Relaxed point defects in LiSiGaTeSe3 (P1)

Each is one defect in a periodic cell, named by the atoms that it adds and removes. Nearby atoms may have rearranged, and its site needn't be the most stable one. Unless it was free, the lattice is the bulk crystal's, which may come from another functional.

One interstitial Li atom (Ga7Li8Se21Si7Te7, charge +1), relaxed in r2SCAN+rVV10:
50
Lattice="-3.1895 -8.6648 5.1828 -9.0647 2.8791 5.186 -5.6231 0.0297 -10.3647" pbc="T T T"
Se -7.006 -4.357 -6.403
Se -10.276 -1.124 -6.39
Se -4.267 -1.149 -6.367
Li -8.842 -2.943 -5.318
Si -5.615 0.163 -5.084
Li -14.664 2.896 -5.124
Si -11.592 0.182 -5.045
Te -7.199 -1.304 -3.797
Se -10.35 -4.222 -3.716
Se -10.354 1.554 -3.686
Te -7.024 -7.102 -3.604
Te -12.964 -1.35 -3.62
Ga -8.848 -5.642 -2.472
Ga -14.711 0.146 -2.417
Ga -8.831 0.185 -2.397
Ga -2.816 0.163 -2.417
Li -5.683 -2.932 -2.277
Se -10.173 -7.252 -1.232
Se -13.378 -4.054 -1.194
Se -10.123 -1.527 -1.245
Se -4.171 -1.364 -1.052
Se -7.49 -4.177 -1.043
Li -11.79 0.018 -0.072
Li -11.917 -5.796 0.009
Li -5.966 -5.871 0.143
Si -14.725 -2.751 0.096
Li -5.962 0.076 0.142
Si -2.829 -2.756 0.199
Si -8.806 -2.724 0.181
Se -13.325 -1.429 1.372
Se -7.567 -1.359 1.513
Se -1.58 -1.385 1.526
Se -7.632 -7.184 1.554
Te -10.186 -4.269 1.586
Te -4.26 -4.245 1.6
Te -10.16 1.515 1.571
Ga -11.915 -2.797 2.831
Ga -6.041 -2.747 2.791
Se -10.605 -6.948 4.015
Se -4.638 -6.942 4.022
Se -13.324 -4.385 3.997
Se -7.373 -4.392 3.986
Se -10.577 -1.153 4.022
Se -7.34 1.401 3.988
Li -9.088 -2.903 5.222
Si -11.947 -5.632 5.335
Si -5.996 -5.628 5.323
Se -10.702 -4.271 6.679
Te -7.371 -7.114 6.793
Ga -9.171 -5.645 7.965

One interstitial Ga atom (Ga8Li7Se21Si7Te7, charge +3), relaxed in r2SCAN+rVV10:
50
Lattice="-3.1895 -8.6648 5.1828 -9.0647 2.8791 5.186 -5.6231 0.0297 -10.3647" pbc="T T T"
Se -7.252 -1.253 -8.757
Se -7.036 -4.333 -6.391
Se -10.279 -1.029 -6.351
Li -8.705 -2.729 -5.268
Si -11.621 0.262 -5.057
Li -8.77 -8.515 -4.943
Si -5.611 0.212 -4.9
Se -10.197 -4.213 -3.791
Te -13.163 -1.26 -3.799
Se -10.44 1.607 -3.62
Te -6.962 -6.945 -3.461
Te -7.066 -1.311 -3.533
Ga -14.792 0.176 -2.408
Ga -8.794 0.32 -2.442
Ga -8.798 -5.526 -2.291
Li -11.668 -2.891 -2.297
Ga -2.945 0.248 -2.202
Se -10.093 -7.274 -1.186
Se -7.554 -3.834 -1.066
Se -4.273 -1.421 -1.08
Se -13.292 1.711 -1.109
Se -13.444 -4.086 -1.019
Se -10.237 -1.231 -1.034
Li -11.919 -5.877 0.067
Li -6.013 -5.638 0.118
Si -2.881 -2.659 0.25
Si -14.732 -2.616 0.162
Li -5.965 0.056 0.197
Ga -11.862 0.202 0.257
Si -8.868 -2.634 0.354
Se -13.431 -1.219 1.547
Se -7.578 -7.068 1.589
Te -10.283 -4.197 1.655
Te -4.266 -4.173 1.672
Se -7.634 -1.263 1.664
Te -10.199 1.611 1.728
Ga -6.042 -2.682 2.843
Ga -11.952 -2.686 2.942
Se -13.39 -4.307 4.048
Se -7.369 -4.349 4.019
Se -10.62 -6.874 4.083
Se -4.631 -6.907 4.094
Se -10.596 -1.066 4.089
Se -7.381 1.544 4.057
Li -9.236 -2.988 5.122
Si -11.985 -5.55 5.337
Si -6.006 -5.581 5.351
Se -10.806 -4.214 6.761
Te -7.348 -7.048 6.871
Ga -9.212 -5.596 7.948

One interstitial Ga atom (Ga8Li7Se21Si7Te7, charge +1), relaxed in r2SCAN+rVV10:
50
Lattice="-3.1895 -8.6648 5.1828 -9.0647 2.8791 5.186 -5.6231 0.0297 -10.3647" pbc="T T T"
Se -7.082 -4.378 -6.411
Se -10.247 -1.133 -6.398
Li -8.74 -2.86 -5.176
Si -5.675 0.143 -5.192
Si -11.637 0.134 -5.082
Te -7.117 -7.144 -3.662
Se -10.364 -4.218 -3.684
Se -10.399 1.503 -3.73
Te -12.999 -1.388 -3.634
Te -6.997 -1.301 -3.616
Ga -8.841 -5.635 -2.453
Ga -8.95 0.033 -2.49
Ga -14.794 0.091 -2.47
Ga -2.894 0.092 -2.418
Se -10.237 -7.246 -1.286
Se -7.476 -4.001 -1.266
Se -13.416 1.662 -1.262
Se -13.446 -4.068 -1.202
Se -10.246 -1.562 -1.196
Se -4.279 -1.499 -1.203
Se -7.676 1.557 -1.049
Li -5.826 -5.6 -0.268
Li -11.974 -5.82 -0.022
Li -11.941 -0.019 0.015
Li -0.045 -0.02 -0.039
Si -8.832 -2.797 0.116
Si -2.872 -2.766 0.091
Si -14.779 -2.75 0.11
Li -5.984 -0.088 0.132
Se -7.309 -7.214 1.058
Se -1.62 -1.412 1.432
Te -10.209 -4.345 1.548
Te -4.269 -4.27 1.532
Se -13.51 -1.418 1.477
Se -7.634 -1.419 1.503
Te -10.209 1.48 1.609
Ga -11.949 -2.797 2.728
Ga -5.981 -2.715 2.694
Ga -8.25 -6.712 3.559
Se -13.339 -4.412 3.897
Se -7.386 1.343 3.948
Se -4.743 -6.914 3.964
Se -10.593 -1.196 3.957
Se -7.344 -4.234 4.085
Li -9.198 -2.856 5.269
Si -12.091 -5.61 5.368
Si -5.998 -5.609 5.379
Se -10.765 -4.284 6.667
Te -7.422 -7.125 6.8
Ga -9.24 -5.661 7.972

One interstitial Ga atom (Ga8Li7Se21Si7Te7, charge +2, atomic moments summing to 0.7 μB), relaxed in r2SCAN+rVV10:
50
Lattice="-3.1895 -8.6648 5.1828 -9.0647 2.8791 5.186 -5.6231 0.0297 -10.3647" pbc="T T T"
Se -7.276 -1.237 -8.793
Se -7.034 -4.306 -6.368
Se -10.25 -1.036 -6.31
Se -4.366 -0.977 -6.341
Li -8.707 -2.743 -5.231
Li -8.815 -8.562 -5.047
Si -11.601 0.253 -5.019
Si -5.711 0.3 -4.944
Se -10.205 -4.218 -3.776
Te -13.178 -1.219 -3.736
Te -7.062 -1.288 -3.561
Se -10.43 1.574 -3.556
Te -7.057 -7.023 -3.524
Ga -14.814 0.26 -2.359
Ga -8.771 0.265 -2.392
Ga -8.807 -5.561 -2.29
Li -11.658 -2.876 -2.262
Ga -2.95 0.229 -2.276
Se -10.244 -7.135 -1.134
Se -7.423 -3.975 -1.083
Se -4.284 -1.42 -1.113
Se -13.454 -4.072 -0.987
Se -10.067 -1.36 -1.039
Li -5.963 -5.718 0.14
Ga -11.927 0.166 0.112
Li -11.958 -5.78 0.203
Si -2.892 -2.651 0.221
Si -14.771 -2.625 0.215
Li -5.949 0.061 0.175
Si -8.737 -2.719 0.294
Se -7.613 -7.05 1.579
Se -13.541 -1.268 1.634
Se -7.565 -1.305 1.628
Te -10.227 -4.176 1.671
Te -4.248 -4.174 1.663
Te -10.189 1.605 1.704
Ga -11.963 -2.676 2.902
Ga -6.003 -2.68 2.858
Se -13.351 -4.326 4.041
Se -7.357 -4.311 4.047
Se -7.344 1.504 4.042
Se -10.604 -6.882 4.099
Se -4.665 -6.904 4.06
Se -10.606 -1.061 4.073
Li -9.207 -2.922 5.139
Si -11.967 -5.559 5.364
Si -6.006 -5.58 5.352
Se -10.752 -4.194 6.741
Te -7.367 -7.043 6.851
Ga -9.197 -5.583 7.964

One interstitial Si atom (Ga7Li7Se21Si8Te7, charge +4), loosely relaxed in r2SCAN+rVV10:
50
Lattice="-3.1895 -8.6648 5.1828 -9.0647 2.8791 5.186 -5.6231 0.0297 -10.3647" pbc="T T T"
Se -7.109 -4.31 -6.45
Se -10.253 -1.11 -6.376
Li -8.97 -3.026 -5.349
Si -5.525 0.194 -5.187
Si -11.593 0.2 -5.056
Te -7.209 -1.293 -3.858
Se -10.276 1.572 -3.759
Se -10.411 -4.227 -3.694
Te -7.007 -7.168 -3.63
Te -12.946 -1.319 -3.602
Ga -8.902 -5.755 -2.669
Ga -2.802 0.254 -2.579
Ga -14.792 0.149 -2.523
Si -5.77 -2.801 -2.419
Ga -8.889 0.295 -2.286
Se -10.12 -1.511 -1.283
Se -13.346 1.722 -1.301
Se -10.174 -7.243 -1.238
Se -7.335 -4.038 -1.164
Se -13.401 -3.922 -1.197
Se -4.343 -1.456 -1.129
Li -11.932 -5.712 -0.082
Li -11.829 0.073 -0.121
Si -14.882 -2.732 0.026
Li -5.908 -5.918 0.051
Si -2.908 -2.889 0.241
Si -8.753 -2.558 0.197
Li -6.022 0.159 0.22
Se -7.679 -7.116 1.5
Te -10.155 -4.217 1.464
Se -1.748 -1.377 1.488
Se -13.471 -1.342 1.471
Te -10.174 1.514 1.538
Te -4.351 -4.328 1.633
Se -7.566 -1.27 1.601
Ga -6.05 -2.735 2.846
Ga -11.797 -2.812 2.927
Se -13.268 -4.405 3.935
Se -10.548 -6.903 4
Se -7.427 -4.386 3.975
Se -10.556 -1.094 4.022
Se -7.332 1.428 3.984
Se -4.714 -6.989 4.051
Li -9.108 2.791 5.21
Si -11.91 -5.616 5.34
Si -6.075 -5.629 5.32
Li -9.066 -2.898 5.272
Se -10.73 -4.231 6.698
Te -7.382 -7.109 6.84
Ga -9.182 -5.599 7.972

One interstitial Si atom (Ga7Li7Se21Si8Te7, charge +3, atomic moments summing to 0.6 μB), loosely relaxed in r2SCAN+rVV10:
50
Lattice="-3.1895 -8.6648 5.1828 -9.0647 2.8791 5.186 -5.6231 0.0297 -10.3647" pbc="T T T"
Se -7.099 -4.306 -6.465
Se -10.26 -1.136 -6.389
Li -8.944 -3.022 -5.306
Si -11.591 0.177 -5.062
Si -5.534 0.166 -5.129
Te -7.154 -1.357 -3.783
Se -10.443 -4.217 -3.675
Se -10.291 1.534 -3.738
Te -7.051 -7.127 -3.611
Te -12.972 -1.339 -3.631
Ga -8.969 -5.738 -2.564
Ga -14.757 0.16 -2.501
Ga -2.73 0.309 -2.544
Ga -8.861 0.227 -2.315
Si -5.69 -2.86 -2.237
Se -10.156 -1.512 -1.267
Se -13.326 1.728 -1.265
Se -10.221 -7.328 -1.201
Se -13.428 -3.965 -1.185
Se -7.573 -4.186 -1.106
Se -4.164 -1.254 -1.12
Li -11.948 -5.751 -0.061
Li -11.79 0.095 -0.102
Li -5.965 -5.891 0.041
Si -14.879 -2.727 0.038
Si -2.859 -2.768 0.183
Si -8.836 -2.652 0.193
Li -6.003 0.141 0.195
Se -13.432 -1.355 1.39
Se -7.658 -7.117 1.514
Te -10.235 -4.233 1.523
Te -4.331 -4.246 1.517
Se -7.577 -1.326 1.52
Se -1.658 -1.345 1.487
Te -10.142 1.536 1.55
Ga -6.054 -2.74 2.798
Ga -11.907 -2.78 2.877
Se -7.417 -4.389 3.945
Se -10.564 -6.924 3.987
Se -4.627 -6.877 4.024
Se -13.311 -4.401 3.957
Se -10.591 -1.099 3.978
Se -7.32 1.415 3.973
Li -9.088 -2.883 5.208
Li -9.067 2.845 5.189
Si -11.915 -5.614 5.318
Si -6.055 -5.607 5.304
Se -10.708 -4.233 6.662
Te -7.367 -7.109 6.81
Ga -9.178 -5.615 7.947

Se in place of one Li atom (Ga7Li6Se22Si7Te7, charge +1), relaxed in r2SCAN+rVV10:
49
Lattice="-3.1895 -8.6648 5.1828 -9.0647 2.8791 5.186 -5.6231 0.0297 -10.3647" pbc="T T T"
Se -7.058 -4.392 -6.438
Se -10.236 -1.161 -6.378
Se -4.319 -1.161 -6.354
Li -8.747 -2.895 -5.196
Si -11.535 0.099 -4.985
Si -5.651 0.143 -5.033
Te -7.091 -7.123 -3.663
Se -10.41 -4.181 -3.677
Se -10.349 1.516 -3.663
Te -7.062 -1.365 -3.619
Te -13.025 -1.33 -3.594
Ga -8.993 -5.609 -2.358
Ga -8.811 0.129 -2.398
Ga -2.884 0.146 -2.408
Ga -14.808 0.191 -2.439
Se -10.246 -7.305 -1.204
Se -13.415 -4.085 -1.186
Se -7.485 -4.1 -1.218
Se -10.174 -1.475 -1.184
Se -4.222 -1.455 -1.2
Se -17.488 -5.279 -0.418
Li -11.941 -5.804 0.047
Li -6.008 -5.794 0.037
Li -5.944 0.022 -0.008
Si -14.704 -2.686 0.06
Si -8.805 -2.747 0.12
Li -11.895 0.011 0.082
Si -2.872 -2.725 0.152
Se -7.529 -1.384 1.44
Se -7.607 -7.137 1.496
Te -4.301 -4.264 1.5
Se -13.553 -1.371 1.514
Te -10.206 -4.243 1.555
Se -1.745 -1.398 1.584
Te -10.13 1.586 1.599
Ga -6.01 -2.757 2.742
Ga -11.941 -2.713 2.758
Se -4.783 -6.687 3.898
Se -13.34 -4.325 3.931
Se -7.234 1.302 3.93
Se -10.638 -6.927 3.982
Se -7.433 -4.321 3.961
Se -10.586 -1.106 3.97
Li -9.111 -2.809 5.151
Si -11.976 -5.597 5.269
Si -6.117 -5.521 5.371
Se -10.684 -4.225 6.563
Te -7.393 -7.142 6.753
Ga -9.182 -5.617 7.865

Se in place of one Li atom (Ga7Li6Se22Si7Te7, charge +3), loosely relaxed in r2SCAN+rVV10:
49
Lattice="-3.1895 -8.6648 5.1828 -9.0647 2.8791 5.186 -5.6231 0.0297 -10.3647" pbc="T T T"
Se -7.045 -4.329 -6.472
Se -10.186 -1.089 -6.376
Se -4.249 -1.142 -6.281
Li -8.744 -2.863 -5.131
Si -11.471 0.157 -4.96
Si -5.684 0.155 -5.026
Te -7.177 -7.187 -3.703
Se -10.41 -4.168 -3.654
Te -12.97 -1.378 -3.687
Te -7.084 -1.324 -3.571
Se -10.361 1.583 -3.607
Ga -2.932 0.186 -2.521
Ga -14.577 0.127 -2.365
Ga -8.993 -5.599 -2.333
Ga -8.84 0.177 -2.34
Se -10.255 -7.345 -1.256
Se -4.25 -1.458 -1.321
Se -13.358 -4.066 -1.216
Se -7.497 -4.065 -1.2
Se -10.221 -1.43 -1.141
Si -2.842 -2.729 -0.103
Li -5.976 0.031 -0.075
Li -11.927 -5.853 0.035
Si -14.745 -2.753 -0.019
Li -5.985 -5.661 0.146
Si -8.853 -2.737 0.128
Li -11.939 -0.052 0.264
Se -7.541 -1.354 1.41
Se -1.54 -1.368 1.362
Se -7.658 -7.079 1.478
Te -10.206 -4.289 1.562
Te -4.072 -4.053 1.611
Se -13.741 -1.525 1.6
Te -10.108 1.601 1.672
Ga -12.016 -2.841 2.724
Ga -5.996 -2.632 2.738
Se -10.587 -1.182 3.828
Se -4.762 -6.74 3.912
Se -7.344 -4.326 3.861
Se -7.185 1.299 3.906
Se -10.647 -6.865 4.007
Se -13.397 -4.305 4.068
Li -9.136 -2.886 5.092
Si -11.966 -5.572 5.331
Si -6.084 -5.485 5.358
Te -7.399 -7.14 6.679
Se -10.703 -4.197 6.666
Ga -9.122 -5.584 7.838
Se -12.274 -5.767 10.155

Se in place of one Li atom (Ga7Li6Se22Si7Te7, charge -1), loosely relaxed in r2SCAN+rVV10:
49
Lattice="-3.1895 -8.6648 5.1828 -9.0647 2.8791 5.186 -5.6231 0.0297 -10.3647" pbc="T T T"
Se -7.06 -4.242 -6.389
Se -4.308 -1.104 -6.413
Se -10.151 -1.459 -6.348
Si -11.597 -0.143 -5.163
Si -5.635 0.178 -5.062
Li -8.765 -3.019 -4.965
Se -10.457 1.445 -3.892
Te -7.072 -6.891 -3.576
Se -10.572 -4.197 -3.597
Te -7.043 -1.298 -3.596
Te -13.008 -1.402 -3.51
Ga -14.785 0.229 -2.5
Ga -8.874 0.208 -2.51
Ga -9.016 -5.61 -2.443
Ga -2.846 0.229 -2.292
Se -7.56 -4.084 -1.263
Se -10.254 -7.293 -1.213
Se -10.181 -1.403 -1.215
Se -13.381 -3.789 -1.075
Se -4.246 -1.41 -1.142
Se -16.469 -6.009 -0.498
Li -12.055 -5.786 -0.11
Li -6.029 -5.814 -0.115
Li -11.848 0.122 0.037
Si -8.858 -2.767 0.052
Si -2.871 -2.724 0.139
Li -5.992 0.081 0.067
Si -14.734 -2.49 0.2
Se -7.48 -1.529 1.361
Se -1.599 -1.339 1.388
Se -7.566 -7.123 1.472
Te -4.265 -4.362 1.462
Te -10.302 -4.231 1.471
Se -13.473 -1.159 1.552
Te -10.138 1.666 1.591
Ga -5.991 -2.923 2.723
Ga -11.997 -2.687 2.722
Se -7.379 0.502 3.553
Se -13.355 -4.377 3.847
Se -10.618 -1.111 3.928
Se -10.68 -6.913 3.969
Se -7.498 -4.373 3.953
Se -4.791 -6.928 4.304
Li -9.061 -2.744 5.115
Si -11.967 -5.522 5.269
Si -6.229 -5.594 5.422
Se -10.741 -4.045 6.493
Te -7.726 -6.95 6.961
Ga -9.379 -5.23 8.139

Se in place of one Li atom (Ga7Li6Se22Si7Te7, charge -3), relaxed in r2SCAN+rVV10:
49
Lattice="-3.1895 -8.6648 5.1828 -9.0647 2.8791 5.186 -5.6231 0.0297 -10.3647" pbc="T T T"
Se -6.814 -4.171 -6.55
Se -10.122 -1.41 -6.364
Li -8.664 -3.109 -5.229
Si -5.604 0.178 -5.145
Si -11.478 -0.204 -5.007
Te -7.128 -7.002 -3.997
Se -10.323 1.4 -3.813
Se -10.371 -4.239 -3.711
Te -7.037 -1.335 -3.737
Te -12.833 -1.526 -3.42
Ga -14.608 0.378 -2.836
Ga -8.799 -5.665 -2.557
Ga -8.745 0.168 -2.457
Ga -2.856 0.208 -2.339
Ga -15.43 -5.083 -1.831
Se -10.177 -7.221 -1.264
Se -7.463 -4.069 -1.258
Se -13.294 1.835 -1.297
Se -10.092 -1.426 -1.208
Se -4.341 -1.363 -1.189
Se -13.159 -3.789 -1.004
Li -6.027 -5.878 -0.171
Li -11.96 -5.752 -0.029
Li -11.899 0.071 -0.008
Si -8.767 -2.757 0.091
Si -14.593 -2.507 0.108
Si -3.022 -2.657 0.18
Li -5.896 0.184 0.207
Se -7.578 -7.133 1.44
Te -4.376 -4.369 1.433
Se -7.524 -1.414 1.451
Te -10.143 1.675 1.505
Te -10.212 -4.171 1.568
Se -13.507 -1.144 1.603
Se -2.132 -1.291 1.757
Ga -6.02 -2.855 2.733
Ga -11.985 -2.62 2.775
Se -13.43 -4.398 3.649
Se -7.147 0.769 3.837
Se -10.635 -6.913 3.986
Se -7.438 -4.337 3.989
Se -10.644 -0.979 3.999
Se -4.759 -6.939 4.179
Si -12.03 -5.455 5.143
Li -9.027 -2.708 5.149
Se -8.97 1.5 5.317
Si -6.155 -5.63 5.409
Se -10.861 -3.97 6.258
Te -7.703 -6.748 6.963

Se in place of one Li atom (Ga7Li6Se22Si7Te7, charge +2, atomic moments summing to 0.6 μB), relaxed in r2SCAN+rVV10:
49
Lattice="-3.1895 -8.6648 5.1828 -9.0647 2.8791 5.186 -5.6231 0.0297 -10.3647" pbc="T T T"
Se -7.057 -4.349 -6.461
Se -10.213 -1.152 -6.371
Se -4.28 -1.138 -6.35
Li -8.748 -2.885 -5.149
Si -11.495 0.115 -4.968
Si -5.651 0.15 -5.04
Te -7.141 -7.135 -3.699
Se -10.425 -4.172 -3.662
Se -10.332 1.545 -3.651
Te -12.991 -1.348 -3.612
Te -7.053 -1.342 -3.605
Ga -2.914 0.142 -2.461
Ga -14.714 0.183 -2.427
Ga -8.798 0.156 -2.381
Ga -8.995 -5.589 -2.343
Se -10.238 -7.319 -1.232
Se -13.398 -4.081 -1.212
Se -7.473 -4.083 -1.217
Se -10.175 -1.454 -1.185
Se -4.238 -1.468 -1.238
Li -11.928 -5.822 0.018
Si -14.716 -2.703 0.008
Si -2.85 -2.736 0.044
Li -5.961 0.015 -0.022
Li -5.992 -5.744 0.08
Si -8.818 -2.741 0.114
Li -11.909 -0.009 0.115
Se -7.537 -1.38 1.437
Se -7.623 -7.114 1.49
Te -10.209 -4.258 1.541
Se -13.61 -1.43 1.525
Se -1.662 -1.389 1.493
Te -4.202 -4.18 1.573
Te -10.132 1.576 1.621
Ga -11.962 -2.764 2.74
Ga -6.027 -2.717 2.762
Se -4.809 -6.705 3.911
Se -7.433 -4.328 3.938
Se -10.57 -1.148 3.923
Se -10.628 -6.894 4
Se -13.362 -4.318 3.979
Se -7.221 1.293 3.951
Li -9.127 -2.843 5.179
Si -11.983 -5.596 5.296
Si -6.131 -5.503 5.383
Se -10.72 -4.227 6.636
Te -7.405 -7.151 6.741
Ga -9.174 -5.624 7.864
Se -12.024 -5.438 9.999

Se in place of one Li atom (Ga7Li6Se22Si7Te7, charge -2, atomic moments summing to 0.6 μB), loosely relaxed in r2SCAN+rVV10:
49
Lattice="-3.1895 -8.6648 5.1828 -9.0647 2.8791 5.186 -5.6231 0.0297 -10.3647" pbc="T T T"
Se -6.811 -4.136 -6.565
Se -10.188 -1.335 -6.398
Li -8.684 -3.027 -5.264
Si -11.493 -0.059 -5.053
Si -5.592 0.182 -5.131
Te -7.109 -7.03 -4.079
Se -10.299 1.471 -3.812
Se -10.359 -4.227 -3.735
Te -7.051 -1.316 -3.734
Te -12.814 -1.457 -3.506
Ga -14.568 0.397 -2.784
Ga -8.776 -5.682 -2.614
Ga -8.754 0.189 -2.453
Ga -2.897 0.192 -2.335
Ga -14.999 -5.241 -2.114
Se -10.136 -7.233 -1.296
Se -7.456 -4.081 -1.278
Se -13.259 1.849 -1.266
Se -10.102 -1.428 -1.226
Se -4.352 -1.411 -1.196
Se -13.16 -3.804 -1.106
Li -6.052 -5.867 -0.117
Li -11.908 -5.772 -0.083
Li -11.894 0.056 -0.008
Si -8.781 -2.768 0.068
Si -14.61 -2.516 0.061
Si -3.064 -2.699 0.206
Li -5.937 0.12 0.163
Se -7.605 -7.119 1.473
Te -4.425 -4.372 1.492
Te -10.229 -4.186 1.544
Se -7.562 -1.413 1.452
Te -10.189 1.622 1.549
Se -13.492 -1.194 1.566
Se -2.177 -1.319 1.779
Ga -6.076 -2.834 2.752
Ga -11.977 -2.641 2.781
Se -13.388 -4.379 3.769
Se -7.182 1.037 3.849
Se -10.634 -6.897 4.023
Se -7.488 -4.329 4.015
Se -10.657 -1.033 4.061
Se -4.773 -6.951 4.158
Si -12.034 -5.518 5.245
Li -9.102 -2.749 5.257
Si -6.122 -5.594 5.361
Se -9.091 1.582 5.419
Se -10.864 -4.08 6.514
Te -7.603 -6.871 6.905

Se in place of one Li atom (Ga7Li6Se22Si7Te7, charge -4, atomic moments summing to 0.6 μB), loosely relaxed in r2SCAN+rVV10:
49
Lattice="-3.1895 -8.6648 5.1828 -9.0647 2.8791 5.186 -5.6231 0.0297 -10.3647" pbc="T T T"
Se -7.057 -4.467 -6.403
Se -4.297 -1.114 -6.371
Se -10.052 -1.374 -6.337
Li -8.679 -3.116 -5.141
Si -5.591 0.175 -5.08
Si -11.492 -0.26 -4.938
Se -10.402 -4.239 -3.655
Te -7.04 -1.346 -3.693
Se -10.356 1.342 -3.712
Te -7.081 -7.114 -3.557
Te -12.836 -1.651 -3.411
Ga -14.755 0.3 -2.884
Ga -8.923 -5.704 -2.476
Ga -8.733 0.155 -2.408
Ga -2.742 0.301 -2.402
Se -4.258 -1.338 -1.401
Se -7.514 -4.075 -1.265
Se -10.253 -7.248 -1.142
Se -10.076 -1.392 -1.117
Se -13.576 -4.099 -1.019
Li -6.021 -5.92 -0.302
Li -12.071 -5.777 0.025
Si -8.713 -2.727 0.119
Si -2.989 -2.585 0.054
Li -11.863 0.137 0.08
Li -5.772 0.148 0.082
Si -14.759 -2.672 0.208
Te -4.301 -4.346 1.288
Se -7.534 -7.073 1.426
Se -7.413 -1.388 1.438
Te -10.21 -4.157 1.509
Se -13.519 -1.234 1.517
Te -9.996 1.768 1.489
Se -2.231 -1.168 1.598
Ga -5.874 -2.839 2.692
Ga -11.941 -2.598 2.727
Se -13.283 -4.413 3.655
Se -10.543 -6.936 3.943
Se -7.347 -4.29 3.903
Se -10.6 -0.935 3.891
Se -7.001 0.928 3.893
Se -4.674 -6.836 4.119
Li -8.904 -2.576 4.977
Si -11.841 -5.411 5.124
Se -8.954 1.5 5.248
Si -6.135 -5.614 5.371
Se -10.579 -3.971 6.173
Te -7.685 -6.75 6.844
Ga -10.623 -4.784 8.807

Se in place of one Ga atom (Ga6Li7Se22Si7Te7, charge +3), relaxed in r2SCAN+rVV10:
49
Lattice="-3.1895 -8.6648 5.1828 -9.0647 2.8791 5.186 -5.6231 0.0297 -10.3647" pbc="T T T"
Se -4.406 -1.093 -6.507
Se -7.089 -4.358 -6.442
Se -10.236 -1.115 -6.427
Li -8.817 -2.873 -5.25
Li -8.668 -8.504 -5.05
Si -11.593 0.171 -5.105
Si -5.704 0.159 -5.086
Se -10.319 -4.214 -3.721
Te -7.047 -1.434 -3.713
Te -13.048 -1.328 -3.704
Se -10.334 1.458 -3.672
Te -6.869 -7.011 -3.458
Ga -8.758 0.061 -2.457
Ga -14.833 0.151 -2.513
Ga -8.83 -5.59 -2.395
Ga -3.045 0.28 -2.257
Se -10.106 -1.582 -1.267
Se -10.225 -7.187 -1.201
Se -13.319 -3.929 -1.159
Se -4.391 -1.415 -1.198
Se -7.281 1.592 -1.197
Se -7.446 -4.094 -1.044
Li -11.976 -0.105 -0.565
Li -11.998 -5.793 0.035
Li -5.971 -5.901 0.073
Si -14.749 -2.665 0.087
Si -2.966 -2.596 0.108
Si -8.738 -2.687 0.163
Li -5.921 0.008 0.246
Se -13.508 -1.043 1.249
Te -10.515 1.625 1.312
Se -1.612 -1.31 1.39
Se -7.71 -7.113 1.492
Te -4.182 -4.271 1.487
Se -7.584 -1.355 1.588
Te -10.309 -4.095 1.69
Se -12.061 -2.422 2.717
Ga -5.97 -2.767 2.757
Se -10.566 -0.8 3.762
Se -7.31 -4.401 3.934
Se -4.637 -6.946 3.987
Se -7.301 1.51 3.984
Se -13.681 -5.247 4.532
Li -9.094 -2.931 5.055
Si -5.957 -5.614 5.324
Si -11.673 -5.82 5.404
Se -10.694 -4.27 6.692
Te -7.34 -7.089 6.795
Ga -9.056 -5.577 7.995

Se in place of one Ga atom (Ga6Li7Se22Si7Te7, charge +1), loosely relaxed in r2SCAN+rVV10:
49
Lattice="-3.1895 -8.6648 5.1828 -9.0647 2.8791 5.186 -5.6231 0.0297 -10.3647" pbc="T T T"
Se -7.106 -4.318 -6.476
Se -10.25 -1.125 -6.393
Se -4.327 -1.106 -6.394
Li -8.796 -8.601 -5.174
Li -8.805 -2.867 -5.191
Si -11.603 0.169 -5.074
Si -5.662 0.182 -5.058
Se -10.399 -4.216 -3.71
Te -7.053 -1.364 -3.657
Se -10.349 1.502 -3.692
Te -7.077 -7.065 -3.621
Te -13.004 -1.314 -3.622
Ga -8.877 -5.597 -2.432
Ga -8.805 0.118 -2.43
Ga -14.772 0.198 -2.446
Ga -2.876 0.191 -2.415
Se -10.218 -7.202 -1.185
Se -13.432 -4 -1.199
Se -10.179 -1.51 -1.227
Se -4.215 -1.468 -1.235
Se -7.488 -4.067 -1.125
Li -11.879 0.033 -0.082
Li -12.017 -5.779 -0.008
Li -5.952 -5.824 -0.008
Si -14.824 -2.69 0.053
Si -8.795 -2.692 0.135
Si -2.828 -2.655 0.129
Li -5.927 -0.036 0.057
Se -13.619 -1.224 1.348
Se -7.606 -7.114 1.472
Te -4.231 -4.217 1.497
Se -7.575 -1.362 1.519
Se -1.604 -1.29 1.486
Te -10.224 -4.253 1.579
Te -10.219 1.519 1.559
Se -12.002 -2.654 2.832
Ga -5.998 -2.746 2.754
Se -7.364 -4.362 3.947
Se -10.583 -7.008 4.003
Se -4.66 -6.911 3.978
Se -13.387 -4.613 3.966
Se -7.334 1.426 3.974
Se -10.383 -0.995 4.058
Li -9.069 -2.928 5.231
Si -11.925 -5.72 5.326
Si -6.012 -5.615 5.297
Se -10.74 -4.277 6.64
Te -7.404 -7.116 6.741
Ga -9.178 -5.628 7.929
